Relaxed structures from a DFT study of the etch step (*O)4Si + H2O(g) → (*O)3Si(OH) + *OH (H2O breaking the Si-O back bond) on bare α-quartz SiO2(0001), closed by siloxane bridges

They can include metastable forms, forms that only their symmetry keeps from distorting, and reference structures, such as a clean host or a free molecule. Many lattices were held, and may come from another functional. Learned potentials proposed many of the starting structures, and made any amorphous part.

A slab (16 H, 78 O and 35 Si atoms), relaxed in r2SCAN+rVV10 with the first 56 atoms held:
129
Lattice="12.8783 0 0 -6.4392 11.153 0 0 0 22.5" pbc="T T F"
O 4.898 0.035 6
H 0.004 0.703 6.009
O 0.299 1.628 6
H 8.283 2.296 6.009
O 8.578 3.221 6
H 3.683 3.89 6.009
O 3.978 4.815 6
H -0.916 5.483 6.009
O -0.621 6.408 6
H 7.363 7.076 6.009
O 7.658 8.001 6
H 2.764 8.669 6.009
O 3.058 9.595 6
H -1.836 10.263 6.009
H 6.634 0.006 6.192
H 2.035 1.599 6.192
H 10.314 3.192 6.192
H 5.714 4.786 6.192
H 1.115 6.379 6.192
H -3.484 7.972 6.192
H 4.794 9.565 6.192
O 7.541 0.274 6.441
O 2.942 1.867 6.441
O -1.658 3.46 6.441
O 6.621 5.053 6.441
O 2.022 6.647 6.441
O -2.578 8.24 6.441
O 5.701 9.833 6.441
Si 4.106 0.968 7.098
Si -0.493 2.562 7.098
Si 7.786 4.155 7.098
Si 3.187 5.748 7.098
Si -1.413 7.341 7.098
Si 6.866 8.935 7.098
Si 2.267 10.528 7.098
O 9.677 0.513 7.697
O 5.077 2.107 7.697
O 0.478 3.7 7.697
O 8.757 5.293 7.697
O 4.157 6.887 7.697
O -0.442 8.48 7.697
O -5.042 10.073 7.697
O -0.869 1.538 8.291
O 7.41 3.131 8.291
O 2.81 4.724 8.291
O -1.789 6.317 8.291
O 6.49 7.911 8.291
O 1.891 9.504 8.291
O -2.709 11.097 8.291
Si 10.744 0.739 8.89
Si 6.144 2.333 8.89
Si 1.545 3.926 8.89
Si -3.054 5.519 8.89
Si 5.225 7.113 8.89
Si 0.625 8.706 8.89
Si -3.974 10.299 8.89
O 6.545 0.882 9.463
O 1.941 2.479 9.464
O 5.656 5.679 9.495
O 1.033 7.254 9.452
O -3.571 8.882 9.505
O 4.714 10.448 9.467
O 10.19 4.106 9.563
O 9.12 6.439 9.998
O 10.112 1.574 10.107
O 5.592 3.181 10.148
O 0.942 4.763 10.128
O 4.622 7.95 10.125
O 0.031 9.539 10.132
O -4.594 11.145 10.115
Si 1.849 1.479 10.719
Si 5.578 4.676 10.749
Si 0.948 6.264 10.716
Si -3.661 7.862 10.749
Si 4.621 9.445 10.72
Si 0.021 11.037 10.721
Si 10.118 3.038 10.769
O 5.144 0 11.665
O 7.701 0.219 11.704
O 0.55 1.576 11.689
O 3.103 1.829 11.68
O 8.802 3.08 11.732
O -1.503 3.29 11.74
O 4.256 4.767 11.684
H 9 5.378 11.75
O -0.351 6.394 11.675
O 2.21 6.599 11.671
O 7.911 7.902 11.727
O -2.411 8.266 11.7
O 3.304 9.543 11.664
O 5.866 9.785 11.696
O 6.805 5.024 11.771
O -3.081 5.64 12.228
H 9.598 5.553 13.168
Si 7.811 0.257 13.322
Si 0.517 1.423 13.315
Si 3.229 1.885 13.294
Si -1.38 3.459 13.344
Si 4.166 4.576 13.301
Si -0.407 6.218 13.296
Si 2.327 6.661 13.288
Si -2.281 8.286 13.318
Si 3.263 9.365 13.287
Si 5.979 9.878 13.312
Si -1.344 10.985 13.287
Si 8.771 2.942 13.362
Si 6.868 5.069 13.406
Si 7.848 7.792 13.355
O 4.277 3.025 13.698
O -0.386 4.662 13.703
O 3.375 7.809 13.688
O -1.254 9.446 13.719
O -5.854 11.021 13.717
O 3.738 0.465 13.845
O 8.841 1.396 13.776
O 2.81 5.225 13.835
O 1.894 9.981 13.847
O 6.364 0.58 13.944
O -0.806 2.074 13.926
O 1.791 2.184 13.944
O 7.447 3.659 13.919
O 7.828 6.263 13.883
O -1.692 6.923 13.937
O 0.886 6.945 13.933
O 6.505 8.474 13.889
O 4.517 10.154 13.929
O 10.051 3.664 14.034
O 5.407 5.324 14.004
O -3.735 8.521 13.974

A slab (16 H, 78 O and 35 Si atoms), relaxed in r2SCAN+rVV10 with the first 56 atoms held:
129
Lattice="12.8783 0 0 -6.4392 11.153 0 0 0 22.5" pbc="T T F"
O 4.898 0.035 6
H 0.004 0.703 6.009
O 0.299 1.628 6
H 8.283 2.296 6.009
O 8.578 3.221 6
H 3.683 3.89 6.009
O 3.978 4.815 6
H -0.916 5.483 6.009
O -0.621 6.408 6
H 7.363 7.076 6.009
O 7.658 8.001 6
H 2.764 8.669 6.009
O 3.058 9.595 6
H -1.836 10.263 6.009
H 6.634 0.006 6.192
H 2.035 1.599 6.192
H 10.314 3.192 6.192
H 5.714 4.786 6.192
H 1.115 6.379 6.192
H -3.484 7.972 6.192
H 4.794 9.565 6.192
O 7.541 0.274 6.441
O 2.942 1.867 6.441
O -1.658 3.46 6.441
O 6.621 5.053 6.441
O 2.022 6.647 6.441
O -2.578 8.24 6.441
O 5.701 9.833 6.441
Si 4.106 0.968 7.098
Si -0.493 2.562 7.098
Si 7.786 4.155 7.098
Si 3.187 5.748 7.098
Si -1.413 7.341 7.098
Si 6.866 8.935 7.098
Si 2.267 10.528 7.098
O 9.677 0.513 7.697
O 5.077 2.107 7.697
O 0.478 3.7 7.697
O 8.757 5.293 7.697
O 4.157 6.887 7.697
O -0.442 8.48 7.697
O -5.042 10.073 7.697
O -0.869 1.538 8.291
O 7.41 3.131 8.291
O 2.81 4.724 8.291
O -1.789 6.317 8.291
O 6.49 7.911 8.291
O 1.891 9.504 8.291
O -2.709 11.097 8.291
Si 10.744 0.739 8.89
Si 6.144 2.333 8.89
Si 1.545 3.926 8.89
Si -3.054 5.519 8.89
Si 5.225 7.113 8.89
Si 0.625 8.706 8.89
Si -3.974 10.299 8.89
O 6.562 0.877 9.435
O 1.943 2.474 9.437
O 1.057 7.246 9.422
O 10.188 4.066 9.489
O 5.648 5.67 9.474
O -3.545 8.864 9.486
O 4.713 10.447 9.457
O 10.117 1.568 10.121
O 5.553 3.165 10.129
O 0.879 4.746 10.129
O -3.657 6.374 10.112
O 4.627 7.955 10.124
O 0.038 9.541 10.138
O -4.546 11.14 10.134
Si 1.876 1.487 10.709
Si 10.161 3.048 10.724
Si 5.579 4.662 10.728
Si 0.968 6.285 10.707
Si -3.642 7.858 10.743
Si 4.603 9.452 10.721
Si 0.012 11.053 10.71
H -0.591 3.885 11.035
O -1.278 3.368 11.513
O 5.11 0.052 11.614
O 0.545 1.575 11.615
O -0.334 6.431 11.627
O 2.252 6.545 11.635
O 3.269 9.567 11.636
O 7.677 0.278 11.697
O 3.09 1.924 11.675
O 4.283 4.785 11.686
O 6.862 4.938 11.681
O 7.902 7.984 11.665
O 5.831 9.815 11.705
O -2.419 8.163 11.758
O 9.082 3.103 11.903
O -2.215 5.214 12.654
Si 0.407 1.524 13.246
H -2.928 5.538 13.221
Si -1.402 11.094 13.246
Si 7.763 0.286 13.321
Si 3.158 1.986 13.299
Si 4.216 4.644 13.313
Si 6.969 5.068 13.298
Si -0.51 6.215 13.266
Si 2.293 6.676 13.265
Si 7.858 7.848 13.293
Si 3.204 9.385 13.264
Si 5.933 9.919 13.324
Si -1.467 3.778 13.387
Si -2.276 8.358 13.374
Si 8.858 2.925 13.53
O 3.338 7.836 13.647
O -0.947 2.23 13.671
O 4.235 3.091 13.733
O 7.978 6.272 13.672
O -1.292 9.568 13.687
O -5.985 11.135 13.726
O 3.673 0.552 13.81
O 8.819 1.362 13.846
O -0.181 4.685 13.783
O 0.84 6.993 13.82
O 1.819 9.987 13.805
O 6.314 0.678 13.9
O 1.693 2.266 13.891
O 7.49 3.672 13.901
O 2.872 5.298 13.864
O 5.519 5.371 13.927
O 6.516 8.51 13.862
O 4.459 10.153 13.929
O -3.761 8.605 13.955
O -1.623 7.085 14.077
O 10.069 3.592 14.332

A slab (16 H, 78 O and 35 Si atoms), relaxed in r2SCAN+rVV10 with the first 56 atoms held:
129
Lattice="12.8783 0 0 -6.4392 11.153 0 0 0 22.5" pbc="T T F"
O 4.898 0.035 6
H 0.004 0.703 6.009
O 0.299 1.628 6
H 8.283 2.296 6.009
O 8.578 3.221 6
H 3.683 3.89 6.009
O 3.978 4.815 6
H -0.916 5.483 6.009
O -0.621 6.408 6
H 7.363 7.076 6.009
O 7.658 8.001 6
H 2.764 8.669 6.009
O 3.058 9.595 6
H -1.836 10.263 6.009
H 6.634 0.006 6.192
H 2.035 1.599 6.192
H 10.314 3.192 6.192
H 5.714 4.786 6.192
H 1.115 6.379 6.192
H -3.484 7.972 6.192
H 4.794 9.565 6.192
O 7.541 0.274 6.441
O 2.942 1.867 6.441
O -1.658 3.46 6.441
O 6.621 5.053 6.441
O 2.022 6.647 6.441
O -2.578 8.24 6.441
O 5.701 9.833 6.441
Si 4.106 0.968 7.098
Si -0.493 2.562 7.098
Si 7.786 4.155 7.098
Si 3.187 5.748 7.098
Si -1.413 7.341 7.098
Si 6.866 8.935 7.098
Si 2.267 10.528 7.098
O 9.677 0.513 7.697
O 5.077 2.107 7.697
O 0.478 3.7 7.697
O 8.757 5.293 7.697
O 4.157 6.887 7.697
O -0.442 8.48 7.697
O -5.042 10.073 7.697
O -0.869 1.538 8.291
O 7.41 3.131 8.291
O 2.81 4.724 8.291
O -1.789 6.317 8.291
O 6.49 7.911 8.291
O 1.891 9.504 8.291
O -2.709 11.097 8.291
Si 10.744 0.739 8.89
Si 6.144 2.333 8.89
Si 1.545 3.926 8.89
Si -3.054 5.519 8.89
Si 5.225 7.113 8.89
Si 0.625 8.706 8.89
Si -3.974 10.299 8.89
O 6.576 0.887 9.445
O 1.921 2.47 9.446
O 10.069 4.064 9.507
O 5.647 5.669 9.468
O 1.027 7.268 9.498
O -3.522 8.865 9.468
O 4.746 10.448 9.454
O 10.055 1.54 10.097
O 5.537 3.16 10.124
O 0.963 4.791 10.137
O -3.659 6.382 10.112
O 4.659 7.963 10.14
O 0.044 9.559 10.136
O -4.519 11.129 10.144
Si 1.886 1.477 10.712
Si 10.281 3.014 10.715
Si 5.596 4.654 10.714
Si -3.632 7.865 10.721
Si 4.64 9.468 10.726
Si 0.03 11.066 10.718
H -0.594 3.996 10.757
Si 1.03 6.292 10.775
O -1.05 3.22 11.111
O 5.123 0.067 11.618
O 6.899 4.912 11.646
O 7.921 8.032 11.649
O 3.302 9.586 11.642
O 7.682 0.288 11.726
O 0.588 1.464 11.652
O 3.103 1.948 11.667
O 4.315 4.79 11.694
O 2.323 6.611 11.68
O -2.382 8.109 11.724
O 5.854 9.845 11.733
O -0.203 6.339 11.812
O 9.278 3.026 11.995
O -2.084 4.95 12.64
H -2.898 5.369 12.95
Si 0.419 1.569 13.25
Si -1.395 11.087 13.244
Si 3.173 1.991 13.289
Si 4.273 4.63 13.315
Si 7.025 5.053 13.259
Si 2.416 6.716 13.305
Si 7.88 7.867 13.272
Si -2.246 8.332 13.33
Si 3.245 9.417 13.267
Si 7.772 0.28 13.35
Si 5.954 9.962 13.352
Si -0.335 6.254 13.455
O -0.924 2.36 13.607
Si 8.933 2.892 13.586
O 8.017 6.279 13.609
O 4.264 3.079 13.736
O 3.458 7.874 13.668
O -1.27 9.548 13.652
O 0.408 0.056 13.819
O 3.672 0.545 13.798
Si -1.474 3.87 13.773
O 1.838 9.969 13.804
O 6.316 0.652 13.93
O 8.826 1.336 13.927
O 1.711 2.312 13.886
O 7.553 3.665 13.86
O 2.947 5.314 13.885
O 5.585 5.349 13.917
O -3.718 8.592 13.93
O 6.565 8.555 13.875
O 4.476 10.204 13.947
O 0.993 7.042 13.959
O -1.601 7.055 14.042
O -0.232 4.799 14.217
O 10.029 3.573 14.581

A slab (16 H, 78 O and 35 Si atoms), relaxed in r2SCAN+rVV10 with the first 56 atoms held:
129
Lattice="12.8783 0 0 -6.4392 11.153 0 0 0 22.5" pbc="T T F"
O 4.898 0.035 6
H 0.004 0.703 6.009
O 0.299 1.628 6
H 8.283 2.296 6.009
O 8.578 3.221 6
H 3.683 3.89 6.009
O 3.978 4.815 6
H -0.916 5.483 6.009
O -0.621 6.408 6
H 7.363 7.076 6.009
O 7.658 8.001 6
H 2.764 8.669 6.009
O 3.058 9.595 6
H -1.836 10.263 6.009
H 6.634 0.006 6.192
H 2.035 1.599 6.192
H 10.314 3.192 6.192
H 5.714 4.786 6.192
H 1.115 6.379 6.192
H -3.484 7.972 6.192
H 4.794 9.565 6.192
O 7.541 0.274 6.441
O 2.942 1.867 6.441
O -1.658 3.46 6.441
O 6.621 5.053 6.441
O 2.022 6.647 6.441
O -2.578 8.24 6.441
O 5.701 9.833 6.441
Si 4.106 0.968 7.098
Si -0.493 2.562 7.098
Si 7.786 4.155 7.098
Si 3.187 5.748 7.098
Si -1.413 7.341 7.098
Si 6.866 8.935 7.098
Si 2.267 10.528 7.098
O 9.677 0.513 7.697
O 5.077 2.107 7.697
O 0.478 3.7 7.697
O 8.757 5.293 7.697
O 4.157 6.887 7.697
O -0.442 8.48 7.697
O -5.042 10.073 7.697
O -0.869 1.538 8.291
O 7.41 3.131 8.291
O 2.81 4.724 8.291
O -1.789 6.317 8.291
O 6.49 7.911 8.291
O 1.891 9.504 8.291
O -2.709 11.097 8.291
Si 10.744 0.739 8.89
Si 6.144 2.333 8.89
Si 1.545 3.926 8.89
Si -3.054 5.519 8.89
Si 5.225 7.113 8.89
Si 0.625 8.706 8.89
Si -3.974 10.299 8.89
O 1.028 7.251 9.45
O 6.544 0.878 9.454
O 1.948 2.472 9.452
O 10.223 4.064 9.452
O 5.624 5.658 9.453
O -3.574 8.845 9.454
O 4.707 10.438 9.453
O 10.15 1.572 10.134
O 5.555 3.166 10.136
O 0.955 4.759 10.136
O -3.643 6.353 10.136
O 4.635 7.946 10.135
O 0.036 9.538 10.136
O -4.564 11.133 10.135
Si 1.864 1.482 10.715
Si 10.138 3.074 10.715
Si 5.543 4.669 10.717
Si 0.943 6.262 10.714
Si -3.656 7.855 10.718
Si 4.624 9.448 10.717
Si 0.023 11.041 10.718
O 7.706 0.245 11.687
O 0.551 1.591 11.663
O 3.107 1.841 11.686
O 8.824 3.181 11.663
O -1.495 3.428 11.684
O 4.229 4.773 11.667
O 6.786 5.029 11.686
O -0.368 6.377 11.662
O 2.189 6.619 11.683
O 7.909 7.961 11.666
O -2.411 8.212 11.687
O 3.31 9.555 11.665
O 5.868 9.806 11.685
O -1.291 11.147 11.666
Si 7.832 0.321 13.303
Si 0.503 1.433 13.287
Si 3.237 1.912 13.3
Si 8.785 3.03 13.29
Si -1.369 3.506 13.3
Si 4.191 4.623 13.292
Si 6.914 5.102 13.303
Si -0.412 6.214 13.287
Si 2.314 6.696 13.297
Si 7.869 7.808 13.292
Si -2.286 8.286 13.303
Si 3.269 9.405 13.291
Si 5.995 9.879 13.301
Si -1.331 10.993 13.292
O 8.865 1.478 13.704
O 4.261 3.072 13.711
O -0.328 4.66 13.688
O 7.947 6.256 13.706
O 3.345 7.851 13.705
O -1.252 9.441 13.706
O -5.848 11.036 13.7
O 3.758 0.495 13.85
O 6.377 0.601 13.932
O -0.84 2.09 13.851
O 1.777 2.201 13.927
O 7.437 3.683 13.851
O 10.056 3.792 13.927
O 2.84 5.278 13.853
O 5.459 5.384 13.932
O -1.758 6.867 13.851
O 0.861 6.966 13.936
O 6.521 8.463 13.852
O -3.739 8.568 13.933
O 1.921 10.057 13.853
O 4.541 10.162 13.931
H 1.479 3.581 15.515
O 1.301 3.892 16.41
H 1.464 4.838 16.364

A slab (16 H, 78 O and 35 Si atoms), relaxed in r2SCAN+rVV10 with the first 56 atoms held:
129
Lattice="12.8783 0 0 -6.4392 11.153 0 0 0 22.5" pbc="T T F"
O 4.898 0.035 6
H 0.004 0.703 6.009
O 0.299 1.628 6
H 8.283 2.296 6.009
O 8.578 3.221 6
H 3.683 3.89 6.009
O 3.978 4.815 6
H -0.916 5.483 6.009
O -0.621 6.408 6
H 7.363 7.076 6.009
O 7.658 8.001 6
H 2.764 8.669 6.009
O 3.058 9.595 6
H -1.836 10.263 6.009
H 6.634 0.006 6.192
H 2.035 1.599 6.192
H 10.314 3.192 6.192
H 5.714 4.786 6.192
H 1.115 6.379 6.192
H -3.484 7.972 6.192
H 4.794 9.565 6.192
O 7.541 0.274 6.441
O 2.942 1.867 6.441
O -1.658 3.46 6.441
O 6.621 5.053 6.441
O 2.022 6.647 6.441
O -2.578 8.24 6.441
O 5.701 9.833 6.441
Si 4.106 0.968 7.098
Si -0.493 2.562 7.098
Si 7.786 4.155 7.098
Si 3.187 5.748 7.098
Si -1.413 7.341 7.098
Si 6.866 8.935 7.098
Si 2.267 10.528 7.098
O 9.677 0.513 7.697
O 5.077 2.107 7.697
O 0.478 3.7 7.697
O 8.757 5.293 7.697
O 4.157 6.887 7.697
O -0.442 8.48 7.697
O -5.042 10.073 7.697
O -0.869 1.538 8.291
O 7.41 3.131 8.291
O 2.81 4.724 8.291
O -1.789 6.317 8.291
O 6.49 7.911 8.291
O 1.891 9.504 8.291
O -2.709 11.097 8.291
Si 10.744 0.739 8.89
Si 6.144 2.333 8.89
Si 1.545 3.926 8.89
Si -3.054 5.519 8.89
Si 5.225 7.113 8.89
Si 0.625 8.706 8.89
Si -3.974 10.299 8.89
O 1.033 7.252 9.45
O 6.544 0.878 9.454
O 1.947 2.472 9.452
O 10.221 4.064 9.452
O 5.623 5.658 9.454
O -3.575 8.844 9.452
O 4.707 10.439 9.454
O 10.145 1.57 10.132
O 5.554 3.166 10.136
O 0.954 4.76 10.135
O -3.643 6.353 10.136
O 4.637 7.946 10.136
O 0.035 9.538 10.136
O -4.562 11.133 10.137
Si 1.865 1.482 10.715
Si 10.134 3.072 10.715
Si 5.542 4.668 10.717
Si 0.944 6.264 10.714
Si -3.657 7.855 10.717
Si 4.624 9.449 10.718
Si 0.024 11.04 10.718
O 7.707 0.245 11.687
O 0.555 1.589 11.667
O 3.11 1.842 11.685
O 8.822 3.181 11.664
O -1.498 3.42 11.681
O 4.228 4.771 11.666
O 6.784 5.028 11.688
O -0.371 6.386 11.656
O 2.19 6.612 11.686
O 7.907 7.96 11.664
O -2.415 8.218 11.685
O 3.311 9.552 11.667
O 5.868 9.81 11.686
O -1.29 11.146 11.666
Si 7.833 0.321 13.303
Si 0.506 1.435 13.291
Si 3.237 1.912 13.298
Si 8.788 3.031 13.291
Si -1.367 3.506 13.298
Si 4.187 4.623 13.291
Si 6.912 5.101 13.303
Si -0.413 6.219 13.281
Si 2.309 6.693 13.303
Si 7.866 7.808 13.29
Si -2.289 8.284 13.302
Si 3.269 9.399 13.293
Si 5.993 9.881 13.302
Si -1.33 10.991 13.291
O 8.864 1.479 13.706
O 4.261 3.072 13.714
O -0.319 4.66 13.662
O 7.943 6.257 13.707
O 3.345 7.846 13.706
O -1.256 9.44 13.708
O -5.85 11.037 13.706
O -0.839 2.09 13.85
O -1.764 6.863 13.844
O 3.76 0.496 13.851
O 6.378 0.599 13.933
O 1.781 2.199 13.933
O 7.439 3.684 13.854
O 10.059 3.792 13.928
O 2.834 5.271 13.854
O 5.456 5.382 13.933
O 0.855 6.978 13.927
O 6.519 8.464 13.852
O -3.742 8.567 13.932
O 1.922 10.056 13.854
O 4.539 10.159 13.933
H 1.188 3.922 15.476
O 0.711 4.098 16.294
H 1.226 3.656 16.974

A slab (16 H, 78 O and 35 Si atoms), relaxed in r2SCAN+rVV10 with the first 56 atoms held:
129
Lattice="12.8783 0 0 -6.4392 11.153 0 0 0 22.5" pbc="T T F"
O 4.898 0.035 6
H 0.004 0.703 6.009
O 0.299 1.628 6
H 8.283 2.296 6.009
O 8.578 3.221 6
H 3.683 3.89 6.009
O 3.978 4.815 6
H -0.916 5.483 6.009
O -0.621 6.408 6
H 7.363 7.076 6.009
O 7.658 8.001 6
H 2.764 8.669 6.009
O 3.058 9.595 6
H -1.836 10.263 6.009
H 6.634 0.006 6.192
H 2.035 1.599 6.192
H 10.314 3.192 6.192
H 5.714 4.786 6.192
H 1.115 6.379 6.192
H -3.484 7.972 6.192
H 4.794 9.565 6.192
O 7.541 0.274 6.441
O 2.942 1.867 6.441
O -1.658 3.46 6.441
O 6.621 5.053 6.441
O 2.022 6.647 6.441
O -2.578 8.24 6.441
O 5.701 9.833 6.441
Si 4.106 0.968 7.098
Si -0.493 2.562 7.098
Si 7.786 4.155 7.098
Si 3.187 5.748 7.098
Si -1.413 7.341 7.098
Si 6.866 8.935 7.098
Si 2.267 10.528 7.098
O 9.677 0.513 7.697
O 5.077 2.107 7.697
O 0.478 3.7 7.697
O 8.757 5.293 7.697
O 4.157 6.887 7.697
O -0.442 8.48 7.697
O -5.042 10.073 7.697
O -0.869 1.538 8.291
O 7.41 3.131 8.291
O 2.81 4.724 8.291
O -1.789 6.317 8.291
O 6.49 7.911 8.291
O 1.891 9.504 8.291
O -2.709 11.097 8.291
Si 10.744 0.739 8.89
Si 6.144 2.333 8.89
Si 1.545 3.926 8.89
Si -3.054 5.519 8.89
Si 5.225 7.113 8.89
Si 0.625 8.706 8.89
Si -3.974 10.299 8.89
O 6.584 0.892 9.45
O 1.952 2.46 9.418
O 4.783 10.457 9.449
O 9.969 4.061 9.52
O 5.651 5.67 9.464
O 1.004 7.271 9.531
O -3.509 8.879 9.481
O 9.981 1.496 10.071
O 5.551 3.166 10.13
O -3.644 6.399 10.105
O 4.676 7.972 10.145
O 0.054 9.57 10.136
O 1.08 4.793 10.178
O -4.514 11.133 10.154
Si 1.957 1.488 10.689
Si 10.228 2.974 10.676
Si 5.618 4.663 10.715
Si -3.609 7.87 10.731
Si 4.675 9.481 10.722
Si 0.055 11.073 10.725
Si 1.084 6.282 10.801
O -1.068 3.199 10.855
H -0.486 2.456 11.094
O 5.148 0.079 11.627
O 0.634 1.56 11.635
O 6.916 4.945 11.646
O 3.346 9.618 11.647
O 7.705 0.29 11.738
O 3.152 1.937 11.668
O 4.332 4.801 11.691
O 2.361 6.686 11.704
O -2.34 8.091 11.719
O 7.954 8.058 11.666
O 5.897 9.877 11.717
H -1.459 5.136 11.804
O -0.124 6.323 11.901
O 9.243 2.979 11.961
O -2.066 4.857 12.505
Si 0.486 1.624 13.264
Si 3.241 1.998 13.291
Si 4.313 4.647 13.312
Si 7.06 5.091 13.261
Si 2.505 6.767 13.323
Si 7.914 7.893 13.29
Si -2.208 8.322 13.323
Si 3.305 9.465 13.273
Si 6.004 10.007 13.334
Si -1.353 11.083 13.251
Si 7.811 0.309 13.363
O -0.854 2.438 13.529
Si 8.953 2.934 13.56
Si -0.216 6.33 13.563
O -1.227 9.54 13.636
O 4.319 3.094 13.73
Si -1.444 3.941 13.713
O 8.003 6.327 13.655
O 3.55 7.923 13.677
O 0.472 0.105 13.782
O 3.715 0.551 13.809
O 1.898 10.003 13.821
O 6.348 0.652 13.945
O 8.846 1.38 13.944
O 1.782 2.349 13.886
O 7.574 3.696 13.858
O 2.99 5.342 13.885
O 5.61 5.374 13.915
O -3.669 8.608 13.932
O 6.614 8.621 13.887
O 4.533 10.275 13.932
O 1.105 7.107 14.039
O -1.54 7.071 14.061
O -0.226 4.855 14.259
O 10.071 3.63 14.513

A slab (16 H, 78 O and 35 Si atoms), relaxed in r2SCAN+rVV10 with the first 56 atoms held:
129
Lattice="12.8783 0 0 -6.4392 11.153 0 0 0 22.5" pbc="T T F"
O 4.898 0.035 6
H 0.004 0.703 6.009
O 0.299 1.628 6
H 8.283 2.296 6.009
O 8.578 3.221 6
H 3.683 3.89 6.009
O 3.978 4.815 6
H -0.916 5.483 6.009
O -0.621 6.408 6
H 7.363 7.076 6.009
O 7.658 8.001 6
H 2.764 8.669 6.009
O 3.058 9.595 6
H -1.836 10.263 6.009
H 6.634 0.006 6.192
H 2.035 1.599 6.192
H 10.314 3.192 6.192
H 5.714 4.786 6.192
H 1.115 6.379 6.192
H -3.484 7.972 6.192
H 4.794 9.565 6.192
O 7.541 0.274 6.441
O 2.942 1.867 6.441
O -1.658 3.46 6.441
O 6.621 5.053 6.441
O 2.022 6.647 6.441
O -2.578 8.24 6.441
O 5.701 9.833 6.441
Si 4.106 0.968 7.098
Si -0.493 2.562 7.098
Si 7.786 4.155 7.098
Si 3.187 5.748 7.098
Si -1.413 7.341 7.098
Si 6.866 8.935 7.098
Si 2.267 10.528 7.098
O 9.677 0.513 7.697
O 5.077 2.107 7.697
O 0.478 3.7 7.697
O 8.757 5.293 7.697
O 4.157 6.887 7.697
O -0.442 8.48 7.697
O -5.042 10.073 7.697
O -0.869 1.538 8.291
O 7.41 3.131 8.291
O 2.81 4.724 8.291
O -1.789 6.317 8.291
O 6.49 7.911 8.291
O 1.891 9.504 8.291
O -2.709 11.097 8.291
Si 10.744 0.739 8.89
Si 6.144 2.333 8.89
Si 1.545 3.926 8.89
Si -3.054 5.519 8.89
Si 5.225 7.113 8.89
Si 0.625 8.706 8.89
Si -3.974 10.299 8.89
O 2.035 2.467 9.347
O 0.994 7.235 9.438
O 6.557 0.885 9.465
O 10.256 4.096 9.516
O 5.61 5.67 9.487
O -3.61 8.835 9.458
O 4.691 10.475 9.546
O 10.201 1.625 10.142
O 5.546 3.169 10.128
O 0.947 4.735 10.145
O -3.652 6.355 10.13
O 4.536 7.948 10.081
O 0.053 9.545 10.143
O -4.556 11.131 10.125
Si 1.897 1.509 10.625
Si 5.494 4.658 10.736
Si 0.919 6.249 10.705
Si -3.688 7.85 10.729
Si 0.013 11.048 10.732
Si 10.16 3.111 10.781
Si 4.571 9.405 10.755
O 0.517 1.691 11.417
H 11.342 0.891 11.577
O 3.108 1.846 11.627
O 5.121 0.007 11.652
O 7.68 0.261 11.726
O 8.83 3.178 11.71
O 4.17 4.726 11.676
O 6.725 5.02 11.722
O -0.399 6.348 11.655
O 2.16 6.634 11.663
O 7.894 7.892 11.701
O -2.445 8.25 11.687
O 3.276 9.569 11.722
O 5.833 9.582 11.73
O -1.516 3.5 11.826
O 11.447 0.887 12.532
Si 0.178 1.314 12.998
Si 3.01 1.893 13.25
Si 7.77 0.321 13.346
Si 8.714 3.025 13.329
Si 4.066 4.576 13.304
Si 6.815 5.08 13.339
Si -0.444 6.294 13.284
Si 2.268 6.715 13.278
Si 7.824 7.769 13.33
Si -2.343 8.335 13.303
Si 5.945 9.826 13.338
Si -1.425 11.048 13.28
Si -1.441 3.651 13.436
Si 3.239 9.4 13.352
O -5.883 11.005 13.639
O 1.489 2.144 13.665
O 3.312 7.834 13.712
O -1.328 9.498 13.716
O 3.63 0.503 13.804
O 8.793 1.486 13.789
O 4.018 3.043 13.762
O -0.386 4.769 13.811
O 2.73 5.285 13.834
O 7.864 6.215 13.763
O -1.8 6.918 13.841
O 6.301 0.626 13.937
O 7.349 3.652 13.863
O 0.821 7.072 13.891
O 6.5 8.426 13.923
O 1.889 10.071 13.903
O 9.958 3.802 14.029
O 5.35 5.309 13.96
O -3.79 8.548 13.957
O 4.522 10.035 14.082
O -0.824 2.302 14.256
H 11.302 1.709 14.449
